Relaxed structures: Pna21 BeSiN2(010) on P2/c InNbO4(010)

1 cell of BeSiN2(010) on 1 of InNbO4(010), with [001] along [100]; the film is strained by +4.6% and +2.7% in the plane and −1.1% along its normal. The learned potential PET-MAD placed the film on the substrate, for up to three pairs of terminations. DFT then relaxed up to 6 Å on each side of the interface, with the rest of the substrate held and the rest of the film rigid, and the same atoms of each slab alone.

The interface (12 Be, 8 In, 24 N, 8 Nb, 32 O and 12 Si atoms), relaxed in r2SCAN+rVV10:
96
Lattice="4.8492 0 0 0.092 5.1455 0 0 0 51.84" pbc="T T F"
O 3.589 0.301 6.712
O 1.299 2.284 6.714
In 4.914 3.867 7.298
Nb 2.443 1.291 7.806
O 3.533 2.829 8.37
O 1.451 4.896 8.37
O 3.486 0.286 9.51
O 1.409 2.29 9.51
Nb 2.494 3.861 9.999
In 0.023 1.287 10.749
O 3.738 3.071 11.155
O 1.246 4.646 11.154
O 3.691 0.507 12.494
O 1.204 2.065 12.494
In 0.069 3.859 12.865
Nb 2.448 1.286 13.672
O 3.522 2.887 14.118
O 1.465 4.831 14.118
O 3.476 0.314 15.292
O 1.419 2.259 15.292
Nb 2.494 3.859 15.737
In 0.023 1.286 16.544
O 3.737 3.08 16.916
O 1.25 4.638 16.916
O 3.691 0.507 18.277
O 1.204 2.065 18.277
In 0.069 3.859 18.649
Nb 2.448 1.286 19.456
O 3.522 2.887 19.901
O 1.465 4.831 19.901
O 3.476 0.314 21.075
O 1.419 2.259 21.075
Nb 2.494 3.859 21.521
In 0.023 1.286 22.328
O 3.737 3.08 22.699
O 1.25 4.638 22.699
O 3.723 0.509 24.046
O 1.234 2.105 23.964
In 0.071 3.854 24.465
Nb 2.435 1.319 25.16
O 1.432 4.92 25.706
O 3.593 2.845 25.802
O 1.381 2.388 26.605
O 3.43 0.237 26.752
Nb 2.472 3.923 27.446
In 0.035 1.36 27.671
O 0.842 4.367 28.237
O 3.137 2.334 28.46
N 3.264 4.879 29.507
Si 2.576 1.337 29.704
N 0.824 1.368 29.708
Be 0.18 4.783 29.686
Be 2.659 3.976 30.947
N 0.774 3.914 31.049
N 3.233 2.231 31.051
Si 0.159 2.262 31.051
N 0.733 1.35 32.44
Be 2.602 1.4 32.467
Si 0.216 4.83 32.451
N 3.281 4.803 32.453
N 0.848 3.986 33.846
Be 0.192 2.238 33.869
N 3.18 2.284 33.889
Si 2.633 3.961 33.854
N 0.801 1.423 35.294
Si 2.586 1.384 35.277
Be 0.239 4.809 35.28
N 3.223 4.854 35.258
N 3.235 2.223 36.679
Si 0.171 2.265 36.696
N 0.778 3.928 36.719
Be 2.645 3.973 36.699
N 0.73 1.353 38.094
Be 2.598 1.401 38.115
Si 0.217 4.837 38.119
N 3.281 4.796 38.135
Be 0.195 2.236 39.533
N 0.846 3.996 39.521
Si 2.631 3.955 39.535
N 3.178 2.28 39.554
N 3.223 4.854 40.932
N 0.807 1.414 40.97
Si 2.586 1.384 40.952
Be 0.239 4.809 40.955
N 3.243 2.232 42.334
Be 2.639 3.964 42.312
Si 0.174 2.255 42.361
N 0.768 3.933 42.377
N 0.745 1.343 43.785
Si 0.232 4.833 43.819
Be 2.623 1.355 43.888
N 3.297 4.827 43.854
Si 2.55 3.693 44.918
Be 0.063 2.4 44.977
N 0.896 3.874 45.098
N 3.323 2.276 45.159

The strained slab of Pna21 BeSiN2(010) alone (12 Be, 24 N and 12 Si atoms), relaxed in r2SCAN+rVV10:
48
Lattice="4.8492 0 0 0.092 5.1455 0 0 0 28.8" pbc="T T F"
N 3.372 4.861 6.636
N 0.855 1.312 6.702
Be 0.113 4.975 6.81
Si 2.51 1.134 6.872
N 3.254 2.268 7.945
Be 2.673 3.939 7.914
Si 0.193 2.269 7.98
N 0.801 3.926 8.017
N 0.729 1.369 9.426
Si 0.226 4.835 9.44
Be 2.599 1.397 9.477
N 3.291 4.814 9.466
N 0.855 3.993 10.837
Si 2.639 3.97 10.849
Be 0.199 2.245 10.852
N 3.183 2.289 10.87
N 3.228 4.861 12.25
N 0.807 1.43 12.286
Si 2.591 1.39 12.269
Be 0.244 4.815 12.272
N 3.24 2.23 13.67
Si 0.176 2.272 13.688
N 0.783 3.935 13.711
Be 2.65 3.98 13.691
N 0.735 1.36 15.086
Be 2.603 1.408 15.107
Si 0.222 4.843 15.11
N 3.286 4.803 15.126
Be 0.2 2.243 16.525
N 3.183 2.287 16.546
N 0.851 4.002 16.512
Si 2.636 3.962 16.527
Si 2.591 1.39 17.943
Be 0.244 4.815 17.946
N 3.228 4.861 17.924
N 0.812 1.42 17.962
N 3.248 2.238 19.326
Be 2.644 3.971 19.304
Si 0.179 2.261 19.352
N 0.773 3.94 19.368
N 0.75 1.35 20.777
Si 0.237 4.84 20.811
N 3.302 4.833 20.846
Be 2.628 1.362 20.88
Si 2.555 3.7 21.91
Be 0.068 2.407 21.969
N 0.901 3.88 22.09
N 3.329 2.283 22.151

The interface (12 Be, 8 In, 24 N, 8 Nb, 32 O and 12 Si atoms), relaxed in r2SCAN+rVV10:
96
Lattice="4.8492 0 0 0.092 5.1455 0 0 0 51.84" pbc="T T F"
O 3.589 0.301 6.75
O 1.299 2.284 6.753
In 4.914 3.867 7.336
Nb 2.443 1.291 7.844
O 3.533 2.829 8.408
O 1.451 4.896 8.408
O 3.486 0.286 9.548
O 1.409 2.29 9.548
Nb 2.494 3.861 10.037
In 0.023 1.287 10.787
O 3.738 3.071 11.193
O 1.246 4.646 11.192
O 3.691 0.507 12.532
O 1.204 2.065 12.532
In 0.069 3.859 12.903
Nb 2.448 1.286 13.71
O 3.522 2.887 14.156
O 1.465 4.831 14.156
O 3.476 0.314 15.33
O 1.419 2.259 15.33
Nb 2.494 3.859 15.775
In 0.023 1.286 16.582
O 3.737 3.08 16.954
O 1.25 4.638 16.954
O 3.691 0.507 18.315
O 1.204 2.065 18.315
In 0.069 3.859 18.687
Nb 2.448 1.286 19.494
O 3.522 2.887 19.939
O 1.465 4.831 19.939
O 3.476 0.314 21.113
O 1.419 2.259 21.113
Nb 2.494 3.859 21.559
In 0.023 1.286 22.366
O 3.737 3.08 22.737
O 1.25 4.638 22.737
O 1.249 2.104 23.971
O 3.734 0.524 24.102
In 0.077 3.85 24.498
Nb 2.412 1.31 25.206
O 1.427 4.931 25.749
O 3.598 2.884 25.879
O 1.352 2.442 26.535
O 3.433 0.293 26.823
Nb 2.437 3.967 27.476
In 4.721 1.722 27.653
O 0.636 4.172 28.258
O 2.937 2.42 28.477
N 3.083 4.859 29.491
Be 2.397 1.359 29.637
Si 4.818 4.803 29.648
N 0.581 1.277 29.665
Be 2.45 3.96 30.912
Si 4.808 2.231 31.015
N 0.574 3.877 30.976
N 3.038 2.215 31.05
N 0.597 1.383 32.406
Si 2.384 1.365 32.428
N 3.022 4.833 32.423
Be 4.88 4.787 32.426
Be 4.836 2.214 33.836
N 2.973 2.257 33.824
Si 2.429 3.937 33.821
N 0.642 3.963 33.846
Be 2.394 1.374 35.248
N 3.076 4.769 35.227
Si 4.862 4.811 35.245
N 0.527 1.328 35.268
N 0.572 3.899 36.643
N 3.03 2.196 36.683
Si 4.815 2.237 36.667
Be 2.439 3.947 36.663
N 0.595 1.396 38.069
Si 2.38 1.356 38.084
N 3.02 4.826 38.103
Be 4.885 4.782 38.082
Be 4.837 2.209 39.503
N 2.973 2.254 39.481
Si 2.427 3.929 39.5
N 0.643 3.969 39.517
N 0.526 1.325 40.94
Be 2.394 1.374 40.922
N 3.076 4.769 40.902
Si 4.862 4.811 40.919
N 3.028 2.195 42.341
Si 4.82 2.239 42.325
N 0.581 3.903 42.302
Be 2.421 3.929 42.276
N 0.605 1.414 43.76
Si 2.389 1.381 43.789
N 3.05 4.878 43.836
Be 4.88 4.837 43.861
Be 4.733 2.491 44.931
Si 2.266 3.789 44.909
N 3.092 2.335 45.064
N 0.651 3.911 45.123

The strained slab of Pna21 BeSiN2(010) alone (12 Be, 24 N and 12 Si atoms), relaxed in r2SCAN+rVV10:
48
Lattice="4.8492 0 0 0.092 5.1455 0 0 0 28.8" pbc="T T F"
N 3.097 4.82 6.639
N 0.624 1.243 6.701
Be 2.272 1.107 6.826
Si 4.711 4.945 6.847
N 0.61 3.85 7.938
Be 2.439 3.888 7.891
N 3.031 2.187 8.01
Si 4.821 2.214 7.982
N 0.592 1.404 9.435
Si 2.385 1.369 9.448
N 3.034 4.841 9.471
Be 4.875 4.812 9.482
N 2.977 2.269 10.836
Si 2.434 3.947 10.849
Be 4.839 2.225 10.854
N 0.646 3.974 10.87
N 0.53 1.337 12.296
Be 2.397 1.383 12.275
N 3.079 4.779 12.255
Si 4.864 4.82 12.272
N 3.033 2.206 13.711
Si 4.818 2.247 13.695
N 0.574 3.909 13.67
Be 2.442 3.956 13.691
N 0.598 1.406 15.097
Si 2.383 1.365 15.111
N 3.022 4.835 15.13
Be 4.888 4.791 15.109
Be 4.84 2.218 16.531
N 2.975 2.264 16.509
Si 2.43 3.939 16.528
N 0.646 3.979 16.545
Be 2.397 1.383 17.95
N 3.079 4.779 17.929
Si 4.864 4.82 17.946
N 0.529 1.334 17.967
N 0.584 3.912 19.33
Be 2.424 3.939 19.303
N 3.03 2.204 19.368
Si 4.823 2.248 19.353
N 0.607 1.423 20.788
Si 2.392 1.391 20.816
Be 4.883 4.846 20.889
N 3.052 4.888 20.863
Si 2.268 3.799 21.936
Be 4.736 2.501 21.958
N 3.095 2.344 22.092
N 0.654 3.921 22.151
